Relaxed structures from a DFT study of these cases:
- the reaction O-H* + Ru(tmm)(CO)3 → O-Ru(CO)3(tmm·H)* (Ru(tmm)(CO)3 = tricarbonyl(trimethylenemethane)ruthenium) at a full inhibitor layer of aniline (bound by aniline + OH* → C6H6N* + H2O; 2.7 per nm²), less one molecule per cell, on amorphous TiO2 with 4.1 OH per nm²
- tricarbonyl(trimethylenemethane)ruthenium adsorbed on a full inhibitor layer of aniline (bound by aniline + OH* → C6H6N* + H2O; 2.7 per nm²), less one molecule per cell, on amorphous TiO2 with 4.1 OH per nm²
- the reaction Ru(tmm)(CO)3 → Ru(tmm)(CO)2* + CO (Ru(tmm)(CO)3 = tricarbonyl(trimethylenemethane)ruthenium) at a full inhibitor layer of aniline (bound by aniline + OH* → C6H6N* + H2O; 2.7 per nm²), less one molecule per cell, on amorphous TiO2 with 4.1 OH per nm²
- the reaction [C6H6N]* + Ru(tmm)(CO)3 → [C6H6N]Ru(tmm)(CO)2* + CO (Ru(tmm)(CO)3 = tricarbonyl(trimethylenemethane)ruthenium) at a full inhibitor layer of aniline (bound by aniline + OH* → C6H6N* + H2O; 2.7 per nm²), less one molecule per cell, on amorphous TiO2 with 4.1 OH per nm²
- the reaction [C6H6N]* + Ru(tmm)(CO)3 → [C6H6N]Ru(tmm)(CO)2* + CO (Ru(tmm)(CO)3 = tricarbonyl(trimethylenemethane)ruthenium) at a full inhibitor layer of aniline (bound by aniline + OH* → C6H6N* + H2O; 2.7 per nm²) on amorphous TiO2 with 4.1 OH per nm²
- the reaction O-H* + Ru(tmm)(CO)3 → O-Ru(CO)3(tmm·H)* (Ru(tmm)(CO)3 = tricarbonyl(trimethylenemethane)ruthenium) at a full inhibitor layer of aniline (bound by aniline + OH* → C6H6N* + H2O; 2.7 per nm²) on amorphous TiO2 with 4.1 OH per nm²
- tricarbonyl(trimethylenemethane)ruthenium adsorbed on a full inhibitor layer of aniline (bound by aniline + OH* → C6H6N* + H2O; 2.7 per nm²) on amorphous TiO2 with 4.1 OH per nm²
- the reaction Ru(tmm)(CO)3 → Ru(tmm)(CO)2* + CO (Ru(tmm)(CO)3 = tricarbonyl(trimethylenemethane)ruthenium) at a full inhibitor layer of aniline (bound by aniline + OH* → C6H6N* + H2O; 2.7 per nm²) on amorphous TiO2 with 4.1 OH per nm²

They can include metastable forms and reference structures, such as a clean host or a free molecule. Learned potentials proposed many of the starting structures, and made any amorphous part.

A slab (C24H27N3O74RuTi36), relaxed in r2SCAN+rVV10 with the first 47 atoms held:
165
Lattice="13 0 0 -6.5 11.2583 0 0 0 30" pbc="T T F"
O 7.145 3.862 6
O -3.152 5.491 6.403
O 4.19 3.112 6.476
O 3.922 0.177 6.751
Ti 8.773 4.061 6.781
O -2.293 8.465 6.923
O 9.6 2.466 7.042
Ti 5.65 3.967 7.07
Ti -2.344 6.75 7.475
Ti 3.905 1.723 7.724
O 5.365 5.664 7.66
Ti -2.189 10.043 7.885
O -0.652 6.258 7.987
Ti 9.406 1.253 8.396
O 8.118 4.448 8.43
O 4.618 8.38 8.356
O 4.009 11.092 8.418
O 5.609 2.754 8.466
O 7.615 0.843 8.588
O 2.293 1.978 8.579
O -0.467 9.516 8.633
O -3.709 9.711 8.83
Ti 5.281 6.845 9.042
O 4.681 0.531 9.054
O -3.212 6.684 9.059
O 7.301 7.459 9.077
O 1.489 4.777 9.332
O 6.505 10.214 9.357
Ti 4.756 9.804 9.48
Ti 6.247 1.338 9.596
Ti 8.244 5.801 9.605
Ti 0.101 5.889 9.558
Ti -5.105 9.102 9.731
O 9.809 2.031 9.945
O 3.756 6.204 9.909
Ti 1.299 1.832 10.098
Ti 0.307 9.35 10.187
O 2.165 9.78 10.227
O -0.526 1.768 10.281
O 6.402 5.481 10.282
O 0.693 7.411 10.531
Ti 2.87 4.807 10.566
O -1.097 5.112 10.661
O 4.293 3.589 10.766
O 5.373 8.192 10.752
O -0.17 11.157 10.923
O 1.778 0.325 10.963
O 6.795 2.577 11.082
Ti 10.986 1.429 11.203
O 8.91 5.056 11.166
O 1.804 3.088 11.331
O -1.367 8.972 11.299
O 4.402 10.73 11.275
Ti 5.807 4.242 11.427
O -4.374 8.717 11.409
Ti -2.445 4.956 11.847
Ti 2.67 10.146 11.962
O 1.941 5.512 12.099
O 8.798 0.737 12.157
O 10.694 3.054 12.163
O 4.653 5.598 12.32
Ti 1.516 7.305 12.291
O 3.129 8.129 12.314
Ti -2.838 8.578 12.327
Ti 5.053 7.511 12.358
O 0.946 9.35 12.448
O -2.405 6.768 12.548
Ti 2.151 0.077 12.726
Ti 7.485 1.854 12.701
Ti -0.739 10.411 12.653
O -2.699 10.594 12.722
O 6.787 6.944 13.003
O 11.928 1.2 13.138
Ti 1.818 3.404 13.201
O 6.243 3.891 13.321
O 6.284 0.742 13.473
O 5.463 8.93 13.511
O 2.124 1.654 13.56
O -5.575 10.299 13.561
O -2.224 4.748 13.802
Ti -1.518 2.988 13.919
O 0.541 6.908 13.887
Ti 5.449 10.795 13.92
O 0.208 3.661 13.96
H 0.27 5.98 13.987
Ti 7.292 8.303 14.038
O -1.154 9.208 14.031
O 3.485 10.446 13.969
O 8.351 2.66 14.13
Ti 4.673 4.995 14.126
O -3.794 8.166 14.055
O 3.185 4.011 14.24
Ti -2.904 6.446 14.436
O 4.151 6.708 14.563
H 7.135 0.398 14.935
Ti 7.399 4.255 14.942
O 8.565 5.599 15.018
Ti -0.329 8.26 15.331
O 10.661 2.435 15.431
H 0.911 1.821 15.467
O 1.421 8.88 15.462
O 7.895 0.354 15.551
O 5.857 5.029 15.575
O -1.608 6.861 15.551
Ti 2.773 10.026 15.609
O 6.713 7.908 15.722
N 5.849 10.947 15.748
Ti 8.973 1.893 15.937
Ti 4.999 7.352 16.068
H 5.451 10.078 16.126
H 2.376 6.361 16.279
H -3.301 8.927 16.343
O 4.066 8.909 16.292
O 7.802 3.222 16.444
C 0.787 1.503 16.491
C -0.002 0.379 16.759
O 9.768 0.27 16.871
H 0.131 5.75 17.093
N -0.746 9.03 17.058
H 10.665 0.344 17.222
H 2.047 3.031 17.292
C 2.228 6.137 17.331
C -3.138 8.858 17.412
C 1.438 2.163 17.518
H 0.09 9.302 17.566
H 7.678 5.744 17.826
C 0.964 5.797 17.789
N 4.581 6.53 17.758
H 7.789 8.682 17.861
C -1.829 8.931 17.913
C 6.367 11.201 18.089
H 5.723 4.189 18.191
C 3.323 6.176 18.215
C -4.213 8.737 18.277
H 5.771 10.318 18.305
C 10.164 2.99 18.505
Ru 8.275 3.056 18.473
H 5.305 6.395 18.458
O -1.701 3.015 18.683
C 8.137 5.296 18.702
C 7.896 1.236 18.841
C 1.313 1.721 18.832
C 0.525 0.612 19.111
C 6.246 3.804 19.061
C 0.751 5.485 19.129
H 9.04 5.776 19.059
O 7.634 0.17 19.183
C -1.641 8.903 19.305
H -0.236 5.211 19.475
H 1.825 2.245 19.63
C 7.347 4.531 19.606
C 3.102 5.842 19.561
H 5.697 3.126 19.702
C -4.019 8.7 19.655
H -0.633 8.962 19.701
C 1.831 5.506 20.005
H 0.426 0.256 20.129
C -2.726 8.789 20.161
H 3.938 5.856 20.252
H -4.866 8.61 20.325
C 8.131 3.749 20.535
H 9.048 4.18 20.922
H 1.684 5.257 21.05
H 7.615 3.069 21.202
H -2.557 8.768 21.232

A slab (C18H21N3O72Ti36), relaxed in r2SCAN+rVV10 with the first 47 atoms held:
150
Lattice="13 0 0 -6.5 11.2583 0 0 0 30" pbc="T T F"
O 7.145 3.862 6
O -3.152 5.491 6.403
O 4.19 3.112 6.476
O 3.922 0.177 6.751
Ti 8.773 4.061 6.781
O -2.293 8.465 6.923
O 9.6 2.466 7.042
Ti 5.65 3.967 7.07
Ti -2.344 6.75 7.475
Ti 3.905 1.723 7.724
O 5.365 5.664 7.66
Ti -2.189 10.043 7.885
O -0.652 6.258 7.987
Ti 9.406 1.253 8.396
O 8.118 4.448 8.43
O 4.618 8.38 8.356
O 4.009 11.092 8.418
O 5.609 2.754 8.466
O 7.615 0.843 8.588
O 2.293 1.978 8.579
O -0.467 9.516 8.633
O -3.709 9.711 8.83
Ti 5.281 6.845 9.042
O 4.681 0.531 9.054
O -3.212 6.684 9.059
O 7.301 7.459 9.077
O 1.489 4.777 9.332
O 6.505 10.214 9.357
Ti 4.756 9.804 9.48
Ti 6.247 1.338 9.596
Ti 8.244 5.801 9.605
Ti 0.101 5.889 9.558
Ti -5.105 9.102 9.731
O 9.809 2.031 9.945
O 3.756 6.204 9.909
Ti 1.299 1.832 10.098
Ti 0.307 9.35 10.187
O 2.165 9.78 10.227
O -0.526 1.768 10.281
O 6.402 5.481 10.282
O 0.693 7.411 10.531
Ti 2.87 4.807 10.566
O -1.097 5.112 10.661
O 4.293 3.589 10.766
O 5.373 8.192 10.752
O -0.17 11.157 10.923
O 1.778 0.325 10.963
O 6.783 2.573 11.062
Ti 10.988 1.418 11.193
O 8.902 5.037 11.157
O 1.806 3.088 11.333
O -1.372 8.974 11.3
O 4.388 10.723 11.271
Ti 5.809 4.256 11.437
O -4.382 8.725 11.415
Ti -2.454 4.949 11.833
Ti 2.662 10.152 11.954
O 10.713 3.046 12.142
O 1.967 5.525 12.099
O 8.769 0.732 12.155
Ti 1.523 7.305 12.289
Ti -2.847 8.576 12.327
O 4.701 5.606 12.352
Ti 5.059 7.52 12.373
O 3.134 8.145 12.35
O 0.942 9.352 12.446
O -2.432 6.762 12.532
Ti -0.75 10.401 12.649
Ti 2.138 0.074 12.731
Ti 7.435 1.846 12.677
O -2.712 10.588 12.729
O 6.807 6.994 12.982
O 11.938 1.171 13.123
Ti 1.854 3.393 13.204
O 6.337 3.884 13.302
O 6.249 0.747 13.469
O 2.106 1.644 13.563
O 5.429 8.943 13.577
O -5.617 10.298 13.552
O -2.249 4.736 13.78
Ti -1.457 2.996 13.868
O 0.235 3.726 13.912
O 0.532 6.909 13.867
H 0.308 5.97 13.983
Ti 7.307 8.324 14.039
O -1.15 9.206 14.03
O 3.479 10.516 14.024
Ti 5.447 10.807 13.983
O 8.36 2.597 14.129
O -3.78 8.175 14.066
O 3.256 4.004 14.191
Ti 4.759 4.957 14.174
Ti -2.921 6.422 14.417
O 4.289 6.677 14.621
H 7.061 0.368 15.018
Ti 7.481 4.172 15.037
O 8.529 5.622 15.004
Ti -0.361 8.229 15.329
O 10.745 2.443 15.369
O -1.608 6.824 15.53
O 1.388 8.875 15.497
O 7.828 0.345 15.622
O 5.881 4.717 15.649
Ti 2.707 10.075 15.625
O 6.744 7.96 15.737
Ti 9.032 1.885 15.796
N 6 11.11 15.812
Ti 4.99 7.534 16.09
H -4.565 10.076 16.134
C 0.67 0.56 16.21
H 6.002 10.185 16.245
C -4.607 11.144 16.308
O 4.037 9.035 16.356
C 0.627 1.922 16.508
H -0.324 2.437 16.508
O 8.141 3.217 16.534
C 3.053 0.573 16.637
H 3.989 0.028 16.697
H -3.338 8.119 16.684
H 10.822 0.348 16.787
O 9.841 0.36 16.799
C 1.792 2.606 16.836
C 3.011 1.941 16.884
N -0.836 9.028 17.035
H 3.916 2.484 17.129
H 1.743 3.665 17.063
H 2.259 7.422 17.21
H -0.045 9.539 17.414
N 4.699 6.448 17.635
C -3.113 8.435 17.692
H 5.482 5.839 17.861
C 2.296 6.624 17.943
C -1.84 8.942 17.99
C 3.531 6.032 18.259
H 0.188 6.669 18.305
H 7.926 7.991 18.399
C 1.131 6.195 18.56
C -4.097 8.378 18.665
C 3.55 4.996 19.205
C -1.601 9.395 19.3
H 4.495 4.526 19.457
C 1.161 5.17 19.501
H -0.62 9.788 19.55
C 2.378 4.575 19.815
H 0.247 4.836 19.976
C -3.85 8.83 19.957
C -2.593 9.343 20.264
H 2.418 3.77 20.538
H -4.626 8.793 20.711
H -2.382 9.704 21.263

A slab (C25H27N3O75RuTi36), relaxed in r2SCAN+rVV10 with the first 47 atoms held:
167
Lattice="13 0 0 -6.5 11.2583 0 0 0 30" pbc="T T F"
O 7.145 3.862 6
O -3.152 5.491 6.403
O 4.19 3.112 6.476
O 3.922 0.177 6.751
Ti 8.773 4.061 6.781
O -2.293 8.465 6.923
O 9.6 2.466 7.042
Ti 5.65 3.967 7.07
Ti -2.344 6.75 7.475
Ti 3.905 1.723 7.724
O 5.365 5.664 7.66
Ti -2.189 10.043 7.885
O -0.652 6.258 7.987
Ti 9.406 1.253 8.396
O 8.118 4.448 8.43
O 4.618 8.38 8.356
O 4.009 11.092 8.418
O 5.609 2.754 8.466
O 7.615 0.843 8.588
O 2.293 1.978 8.579
O -0.467 9.516 8.633
O -3.709 9.711 8.83
Ti 5.281 6.845 9.042
O 4.681 0.531 9.054
O -3.212 6.684 9.059
O 7.301 7.459 9.077
O 1.489 4.777 9.332
O 6.505 10.214 9.357
Ti 4.756 9.804 9.48
Ti 6.247 1.338 9.596
Ti 8.244 5.801 9.605
Ti 0.101 5.889 9.558
Ti -5.105 9.102 9.731
O 9.809 2.031 9.945
O 3.756 6.204 9.909
Ti 1.299 1.832 10.098
Ti 0.307 9.35 10.187
O 2.165 9.78 10.227
O -0.526 1.768 10.281
O 6.402 5.481 10.282
O 0.693 7.411 10.531
Ti 2.87 4.807 10.566
O -1.097 5.112 10.661
O 4.293 3.589 10.766
O 5.373 8.192 10.752
O -0.17 11.157 10.923
O 1.778 0.325 10.963
O 6.777 2.582 11.059
Ti 10.99 1.416 11.194
O 8.907 5.044 11.157
O 1.808 3.086 11.334
O -1.362 8.963 11.327
O 4.391 10.721 11.272
O -4.403 8.694 11.411
Ti 5.804 4.266 11.453
Ti -2.451 4.942 11.838
Ti 2.661 10.141 11.962
O 10.692 3.045 12.148
O 1.963 5.518 12.101
O 8.767 0.719 12.152
Ti 1.508 7.298 12.298
Ti -2.871 8.552 12.31
O 4.692 5.59 12.412
Ti 5.066 7.506 12.355
O 3.127 8.117 12.37
O 0.942 9.347 12.435
O -2.423 6.752 12.542
Ti -0.75 10.399 12.65
Ti 2.16 0.081 12.728
Ti 7.44 1.849 12.67
O -2.708 10.538 12.75
O 6.811 6.977 12.95
O 11.943 1.187 13.094
Ti 1.871 3.402 13.208
O 6.373 3.88 13.308
O 6.24 0.765 13.447
O 5.435 8.937 13.504
O -5.612 10.312 13.504
O 2.164 1.652 13.557
O -2.231 4.733 13.794
O 0.469 6.892 13.849
Ti -1.46 2.984 13.869
O 0.244 3.697 13.913
H 0.22 5.956 13.94
Ti 5.435 10.799 13.924
O -3.764 8.171 14.046
Ti 7.303 8.336 13.98
O 3.488 10.488 14.02
O -1.038 9.305 14.136
O 8.372 2.539 14.152
O 3.25 4.033 14.221
Ti 4.79 4.937 14.238
Ti -2.938 6.421 14.426
O 4.416 6.615 14.84
H 7.126 0.326 14.918
Ti 7.513 4.098 15.046
O 8.522 5.582 14.997
O 10.762 2.389 15.37
Ti -0.343 8.218 15.362
O 1.474 8.778 15.407
O 7.84 0.272 15.583
O -1.64 6.845 15.552
Ti 2.722 9.998 15.62
O 5.898 4.531 15.708
O 6.757 7.978 15.653
N 5.98 11.051 15.73
Ti 9.068 1.814 15.824
C 0.676 0.39 16.184
H 5.816 10.166 16.209
H -0.129 2.369 16.267
Ti 5.096 7.518 16.303
H -4.756 9.783 16.325
C 0.762 1.768 16.374
O 4.068 8.971 16.399
C -4.689 10.86 16.42
O 8.201 3.162 16.556
C 1.971 2.356 16.716
C 3.017 0.195 16.763
H 2.023 3.43 16.844
O 9.746 0.274 16.885
C 3.108 1.577 16.893
H -2.616 10.821 16.919
N -0.741 9.083 17.047
H -0.342 10.021 17.024
H 4.057 2.042 17.134
H 10.673 0.282 17.169
H 8 6.121 17.372
H 5.351 5.382 17.567
H -4.425 7.832 17.697
N 4.828 6.225 17.808
H -1.794 6.772 17.859
C 8.052 6.956 18.061
H 2.775 7.841 18.324
C -1.074 8.74 18.346
C 3.606 5.861 18.422
H 4.195 3.819 18.718
C 2.618 6.82 18.653
C -1.608 7.478 18.656
C 5.822 9.22 18.725
O 5.685 10.369 18.664
C 11.546 2.209 18.828
C 3.418 4.559 18.883
Ru 6.133 7.42 19.125
H 7.141 4.741 19.223
H -0.438 10.626 19.17
C 1.483 6.484 19.371
C -0.844 9.644 19.398
C 8.044 6.695 19.464
C 2.263 4.222 19.579
H 0.75 7.246 19.59
O -0.825 2.44 19.732
C 1.295 5.184 19.833
H 2.131 3.205 19.93
C 7.234 5.599 19.881
C -1.86 7.133 19.974
H -4.545 8.764 19.97
H -2.259 6.149 20.192
C 7.935 7.867 20.284
H 0.405 4.933 20.397
C 4.919 7.485 20.586
C -1.105 9.286 20.711
H 7.1 5.412 20.939
C -1.605 8.023 21.012
H 7.818 7.744 21.355
O 4.268 7.537 21.528
H -0.907 9.996 21.505
H -1.798 7.74 22.039

A slab (C24H27N3O74RuTi36), relaxed in r2SCAN+rVV10 with the first 47 atoms held:
165
Lattice="13 0 0 -6.5 11.2583 0 0 0 30" pbc="T T F"
O 7.145 3.862 6
O -3.152 5.491 6.403
O 4.19 3.112 6.476
O 3.922 0.177 6.751
Ti 8.773 4.061 6.781
O -2.293 8.465 6.923
O 9.6 2.466 7.042
Ti 5.65 3.967 7.07
Ti -2.344 6.75 7.475
Ti 3.905 1.723 7.724
O 5.365 5.664 7.66
Ti -2.189 10.043 7.885
O -0.652 6.258 7.987
Ti 9.406 1.253 8.396
O 8.118 4.448 8.43
O 4.618 8.38 8.356
O 4.009 11.092 8.418
O 5.609 2.754 8.466
O 7.615 0.843 8.588
O 2.293 1.978 8.579
O -0.467 9.516 8.633
O -3.709 9.711 8.83
Ti 5.281 6.845 9.042
O 4.681 0.531 9.054
O -3.212 6.684 9.059
O 7.301 7.459 9.077
O 1.489 4.777 9.332
O 6.505 10.214 9.357
Ti 4.756 9.804 9.48
Ti 6.247 1.338 9.596
Ti 8.244 5.801 9.605
Ti 0.101 5.889 9.558
Ti -5.105 9.102 9.731
O 9.809 2.031 9.945
O 3.756 6.204 9.909
Ti 1.299 1.832 10.098
Ti 0.307 9.35 10.187
O 2.165 9.78 10.227
O -0.526 1.768 10.281
O 6.402 5.481 10.282
O 0.693 7.411 10.531
Ti 2.87 4.807 10.566
O -1.097 5.112 10.661
O 4.293 3.589 10.766
O 5.373 8.192 10.752
O -0.17 11.157 10.923
O 1.778 0.325 10.963
O 6.777 2.575 11.058
Ti 10.99 1.42 11.196
O 8.909 5.044 11.158
O 1.807 3.089 11.333
O -1.375 8.967 11.303
O 4.388 10.724 11.271
Ti 5.807 4.262 11.447
O -4.385 8.706 11.409
Ti -2.451 4.95 11.841
Ti 2.661 10.14 11.959
O 8.763 0.721 12.148
O 10.701 3.05 12.148
O 1.962 5.522 12.099
Ti 1.502 7.298 12.301
Ti -2.858 8.564 12.326
O 4.695 5.59 12.394
Ti 5.06 7.509 12.36
O 3.122 8.122 12.369
O 0.934 9.349 12.429
O -2.429 6.756 12.552
Ti -0.756 10.404 12.634
Ti 2.145 0.077 12.73
Ti 7.436 1.844 12.67
O -2.711 10.57 12.732
O 6.801 6.981 12.971
O 11.939 1.184 13.105
Ti 1.862 3.401 13.205
O 6.378 3.878 13.299
O 6.248 0.749 13.461
O 5.425 8.943 13.518
O -5.618 10.3 13.52
O 2.131 1.65 13.555
O -2.25 4.734 13.802
O 0.462 6.872 13.848
Ti -1.461 2.992 13.873
O 0.235 3.718 13.908
H 0.231 5.931 13.943
Ti 5.44 10.799 13.94
Ti 7.285 8.326 14.021
O 3.482 10.506 14.016
O 8.375 2.54 14.145
O -3.79 8.165 14.059
O -1.121 9.234 14.052
O 3.253 4.023 14.202
Ti 4.786 4.936 14.217
Ti -2.954 6.423 14.434
O 4.404 6.619 14.786
H 7.103 0.339 14.955
Ti 7.509 4.102 15.044
O 8.51 5.593 15.016
Ti -0.379 8.221 15.323
O 1.428 8.815 15.328
O 10.764 2.397 15.377
O 7.822 0.284 15.614
O -1.661 6.855 15.575
Ti 2.701 10.007 15.598
O 5.892 4.532 15.692
O 6.722 7.963 15.697
Ti 9.065 1.818 15.811
N 5.988 11.029 15.762
C 0.684 0.395 16.189
H 5.911 10.107 16.194
H -0.164 2.358 16.309
Ti 5.04 7.483 16.301
H -4.698 9.812 16.306
C 0.744 1.775 16.377
O 4.001 8.928 16.364
C -4.657 10.892 16.392
O 8.198 3.163 16.55
C 3.046 0.255 16.699
C 1.951 2.391 16.673
H 2.244 7.004 16.739
O 9.8 0.284 16.838
C 3.11 1.64 16.818
H 1.982 3.467 16.787
H -2.57 10.902 16.833
H -0.226 10.051 16.91
H 10.764 0.259 16.972
H 4.053 2.13 17.036
N -0.727 9.164 16.976
H 5.164 5.262 17.498
C 2.141 6.238 17.501
H -0.006 6.296 17.499
H 7.731 5.888 17.565
N 4.578 6.079 17.667
C 0.879 5.84 17.925
H -2.115 7.085 17.916
H 8.309 7.585 17.955
C 3.277 5.652 18.057
C 7.73 6.722 18.259
C -1.122 8.957 18.287
O 5.64 10.216 18.64
C -1.834 7.81 18.669
C 5.62 9.063 18.708
C 0.733 4.86 18.899
C 3.13 4.653 19.022
H -0.247 10.794 18.99
Ru 5.728 7.24 19.12
H -0.255 4.564 19.23
H 6.646 4.526 19.306
C -0.791 9.899 19.277
C 1.866 4.263 19.44
H 4.015 4.205 19.459
C 7.57 6.451 19.654
C 6.688 5.379 19.976
C -2.158 7.602 20
H 1.768 3.486 20.187
H 7.99 8.502 20.234
H -2.693 6.702 20.277
C 4.289 7.381 20.361
C 7.416 7.616 20.477
C -1.135 9.686 20.601
H 6.447 5.189 21.014
C -1.812 8.531 20.976
O 3.457 7.477 21.142
H -0.859 10.422 21.347
H 7.174 7.483 21.525
H -2.067 8.356 22.013
